Relaxed surfaces of TaNb7Sn8Mn16 (Pmm2)

Miller indices refer to the conventional cell with roughly a = 6.1 Å, b = 9.2 Å, c = 9.8 Å. A slab's termination, or an adsorbate's site, needn't be the most stable one. Unless it was free, the lattice is the bulk crystal's, which may come from another functional.

A (101) slab (32 Mn, 14 Nb, 16 Sn and 2 Ta atoms, net moment 95.9 μB), relaxed in r2SCAN with the first 32 atoms held:
64
Lattice="9.1678 0 0 0 11.4947 0 0 0 23.6166" pbc="T T F"
Nb 2.293 3.661 9.92
Nb 6.874 3.661 9.92
Nb 2.288 9.403 9.917
Nb 6.88 9.403 9.917
Mn 2.29 0.954 10.014
Mn 6.878 0.954 10.014
Mn 2.281 6.698 10.007
Mn 6.887 6.698 10.007
Mn 0 2.543 11.011
Mn 4.584 2.529 10.994
Sn 0 5.366 10.981
Sn 4.584 5.369 10.983
Mn 0 8.275 10.993
Mn 4.584 8.275 10.993
Sn 0 11.113 10.981
Sn 4.584 11.11 10.979
Sn 2.292 2.254 12.621
Sn 6.875 2.254 12.621
Mn 2.281 5.081 12.606
Mn 6.887 5.081 12.606
Sn 2.289 7.998 12.618
Sn 6.879 7.998 12.618
Mn 2.29 10.836 12.606
Mn 6.878 10.836 12.606
Mn 0 0.938 13.592
Mn 4.584 0.917 13.586
Mn 0 6.662 13.585
Mn 4.584 6.663 13.585
Ta 0 3.971 13.689
Nb 4.584 3.956 13.679
Nb 0 9.71 13.684
Nb 4.584 9.702 13.679
Sn 2.278 5.488 7.417
Sn 6.89 5.488 7.417
Sn 2.289 11.226 7.418
Sn 6.879 11.226 7.418
Mn 2.287 2.569 7.476
Mn 6.881 2.569 7.476
Mn 2.273 8.312 7.477
Mn 6.895 8.312 7.477
Mn 4.584 4.146 8.362
Mn 0 4.152 8.376
Mn 0 9.883 8.361
Mn 4.584 9.884 8.363
Nb 0 1.438 8.533
Nb 4.584 1.438 8.527
Nb 4.584 7.186 8.525
Ta 0 7.194 8.551
Nb 2.292 0.434 15.072
Nb 6.876 0.434 15.072
Nb 2.286 6.174 15.066
Nb 6.882 6.174 15.066
Mn 2.283 3.475 15.222
Mn 6.885 3.475 15.222
Mn 2.292 9.222 15.235
Mn 6.876 9.222 15.235
Mn 0 5.046 16.127
Mn 4.584 5.044 16.123
Mn 0 10.796 16.13
Mn 4.584 10.796 16.125
Sn 0 2.145 16.188
Sn 4.584 2.143 16.181
Sn 0 7.881 16.181
Sn 4.584 7.88 16.181

A (102) slab (48 Mn, 21 Nb, 24 Sn and 3 Ta atoms, net moment 138.8 μB), relaxed in r2SCAN with the first 40 atoms held:
96
Lattice="9.1678 0 0 0 15.5802 0 0 0 27.7462" pbc="T T F"
Sn 0 2.776 11.714
Sn 4.584 2.778 11.717
Nb 0 10.714 11.899
Nb 4.584 10.708 11.891
Nb 2.288 6.937 12.046
Nb 6.88 6.937 12.046
Sn 2.292 14.877 12.232
Sn 6.875 14.877 12.232
Mn 0 5.516 12.688
Mn 4.584 5.517 12.689
Mn 0 13.313 12.712
Mn 4.584 13.295 12.7
Mn 2.29 9.779 13.146
Mn 6.878 9.779 13.146
Mn 2.281 1.968 13.153
Mn 6.887 1.968 13.153
Sn 0 8.199 13.615
Sn 4.584 8.197 13.613
Ta 0 0.563 13.808
Nb 4.584 0.552 13.794
Nb 2.293 12.365 13.953
Nb 6.874 12.365 13.953
Sn 2.289 4.717 14.13
Sn 6.879 4.717 14.13
Mn 0 3.136 14.6
Mn 4.584 3.137 14.601
Mn 0 10.949 14.612
Mn 4.584 10.941 14.592
Mn 2.281 15.202 15.039
Mn 6.887 15.202 15.039
Mn 2.29 7.4 15.058
Mn 6.878 7.4 15.058
Sn 0 13.623 15.518
Sn 4.584 13.625 15.521
Nb 0 5.981 15.702
Nb 4.584 5.975 15.695
Nb 2.288 2.204 15.85
Nb 6.88 2.204 15.85
Sn 2.292 10.144 16.036
Sn 6.875 10.144 16.036
Mn 2.287 1.329 7.602
Mn 6.881 1.329 7.602
Nb 0 15.563 8.312
Nb 4.584 15.559 8.302
Sn 2.278 4.127 8.376
Sn 6.889 4.127 8.376
Mn 0 2.595 8.897
Mn 4.584 2.59 8.884
Mn 2.273 6.738 9.391
Mn 6.895 6.738 9.391
Mn 2.291 14.559 9.373
Mn 6.877 14.559 9.373
Sn 0 12.927 9.765
Sn 4.584 12.923 9.757
Ta 0 5.33 10.034
Nb 4.584 5.333 10.008
Nb 2.294 1.579 10.185
Nb 6.874 1.579 10.185
Sn 2.287 9.435 10.29
Sn 6.88 9.435 10.29
Mn 0 0.164 10.834
Mn 4.584 0.16 10.813
Mn 0 7.889 10.779
Mn 4.584 7.892 10.776
Mn 2.283 4.361 11.213
Mn 6.885 4.361 11.213
Mn 2.29 12.079 11.204
Mn 6.878 12.079 11.204
Mn 0 0.835 16.538
Mn 4.584 0.835 16.543
Mn 0 8.57 16.542
Mn 4.584 8.556 16.531
Mn 2.279 12.751 16.935
Mn 6.888 12.751 16.935
Mn 2.291 5.022 16.966
Mn 6.877 5.022 16.966
Sn 0 3.478 17.455
Sn 4.584 3.479 17.455
Ta 0 11.349 17.565
Nb 4.584 11.344 17.558
Nb 2.292 7.589 17.74
Nb 6.876 7.589 17.74
Sn 2.287 15.574 17.986
Sn 6.881 15.574 17.986
Mn 0 6.176 18.361
Mn 4.584 6.178 18.358
Mn 0 13.938 18.369
Mn 4.584 13.943 18.375
Mn 2.284 10.342 18.848
Mn 6.884 10.342 18.848
Sn 0 8.808 19.38
Sn 4.584 8.811 19.373
Nb 2.284 12.938 19.436
Nb 6.884 12.938 19.436
Mn 0 11.59 20.149
Mn 4.584 11.593 20.141

A (010) slab (32 Mn, 14 Nb, 16 Sn and 2 Ta atoms, net moment 92.5 μB), relaxed in r2SCAN with the first 32 atoms held:
64
Lattice="6.0722 0 0 0 9.7599 0 0 0 30.9451" pbc="T T F"
Ta 0 1.305 12.034
Sn 3.036 1.551 12.034
Mn 1.52 3.932 12.034
Mn 4.552 3.932 12.034
Nb 3.036 6.195 12.034
Sn 0 6.432 12.034
Mn 1.509 8.835 12.034
Mn 4.563 8.835 12.034
Mn 1.505 0.935 14.315
Mn 4.567 0.935 14.315
Sn 0 3.327 14.326
Nb 3.036 3.559 14.327
Mn 1.526 5.808 14.324
Mn 4.546 5.808 14.324
Sn 3.036 8.212 14.323
Nb 0 8.445 14.322
Nb 0 1.323 16.618
Sn 3.036 1.548 16.618
Mn 1.526 3.953 16.618
Mn 4.546 3.953 16.618
Nb 3.036 6.204 16.618
Sn 0 6.435 16.618
Mn 1.51 8.834 16.618
Mn 4.562 8.834 16.618
Mn 1.505 0.935 18.921
Mn 4.567 0.935 18.921
Sn 0 3.327 18.909
Nb 3.036 3.559 18.908
Mn 1.526 5.808 18.912
Mn 4.546 5.808 18.912
Sn 3.036 8.212 18.913
Nb 0 8.445 18.914
Sn 3.036 1.472 7.345
Sn 0 6.358 7.341
Mn 1.529 3.912 7.415
Mn 4.543 3.912 7.415
Mn 1.509 8.792 7.426
Mn 4.563 8.792 7.426
Nb 0 1.334 7.56
Nb 3.036 6.218 7.554
Mn 1.481 0.957 9.724
Mn 4.592 0.957 9.724
Nb 3.036 3.522 9.72
Mn 1.553 5.831 9.713
Mn 4.519 5.831 9.713
Nb 0 8.407 9.729
Sn 0 3.369 9.772
Sn 3.036 8.254 9.779
Ta 0 1.342 21.214
Sn 3.036 1.511 21.167
Mn 1.544 3.91 21.235
Mn 4.529 3.91 21.235
Nb 3.036 6.232 21.223
Sn 0 6.389 21.171
Mn 1.483 8.814 21.23
Mn 4.589 8.814 21.23
Nb 3.036 3.542 23.394
Nb 0 8.434 23.381
Mn 1.504 0.97 23.499
Mn 4.568 0.97 23.499
Mn 1.528 5.847 23.522
Mn 4.545 5.847 23.522
Sn 0 3.391 23.609
Sn 3.036 8.292 23.599
